Relaxed structures: MgHfBi

In MgHfBi, a fraction x of the Mg atoms was replaced by Cd. Every composition used one cell of 12 atoms with 4 of these sites, and the atoms and the lattice relaxed.

MgHfBi (Fmmm), relaxed in r2SCAN (VASP) (doubtful: the k-mesh, or the interpolation on it, may be too coarse):
{"group": "Fmmm", "cell": {"a": 6.194, "b": 6.21, "c": 15.022}, "sites": [["Bi", "8i", 0, 0, 0.1481], ["Hf", "8e", 0.25, 0.25, 0], ["Mg", "8i", 0, 0, 0.3475]]}

MgHfBi (Fmmm), relaxed in PBEsol (VASP) (doubtful: the k-mesh, or the interpolation on it, may be too coarse):
{"group": "Fmmm", "cell": {"a": 6.138, "b": 6.164, "c": 14.978}, "sites": [["Bi", "8i", 0, 0, 0.3516], ["Hf", "8e", 0.25, 0.25, 0], ["Mg", "8i", 0, 0, 0.1525]]}

Mg3CdHf4Bi4 (Amm2), relaxed in PBEsol (VASP) (doubtful: the k-mesh, or the interpolation on it, may be too coarse):
{"group": "Amm2", "cell": {"a": 6.167, "b": 6.199, "c": 14.901}, "sites": [["Bi", "2a", 0, 0, 0.3506], ["Bi", "2a", 0, 0, 0.6502], ["Bi", "2b", 0.5, 0, 0.1496], ["Bi", "2b", 0.5, 0, 0.8527], ["Cd", "2a", 0, 0, 0.1438], ["Hf", "8f", 0.2504, 0.2486, 0.5005], ["Mg", "2a", 0, 0, 0.8493], ["Mg", "2b", 0.5, 0, 0.3485], ["Mg", "2b", 0.5, 0, 0.6533]]}

MgCdHf2Bi2 (Cmcm), relaxed in PBEsol (VASP) (doubtful: the k-mesh, or the interpolation on it, may be too coarse):
{"group": "Cmcm", "cell": {"a": 6.232, "b": 14.824, "c": 6.197}, "sites": [["Bi", "4c", 0, 0.101, 0.25], ["Bi", "4c", 0, 0.4008, 0.25], ["Cd", "4c", 0, 0.3932, 0.75], ["Hf", "8d", 0.25, 0.25, 0], ["Mg", "4c", 0, 0.0983, 0.75]]}

CdHfBi (Fmmm), relaxed in r2SCAN (VASP) (doubtful: the k-mesh, or the interpolation on it, may be too coarse):
{"group": "Fmmm", "cell": {"a": 6.334, "b": 6.369, "c": 14.751}, "sites": [["Bi", "8i", 0, 0, 0.1495], ["Cd", "8i", 0, 0, 0.3571], ["Hf", "8e", 0.25, 0.25, 0]]}

CdHfBi (Fmmm), relaxed in PBEsol (VASP) (doubtful: the k-mesh, or the interpolation on it, may be too coarse):
{"group": "Fmmm", "cell": {"a": 6.245, "b": 6.289, "c": 14.684}, "sites": [["Bi", "8i", 0, 0, 0.3485], ["Cd", "8i", 0, 0, 0.1426], ["Hf", "8e", 0.25, 0.25, 0]]}
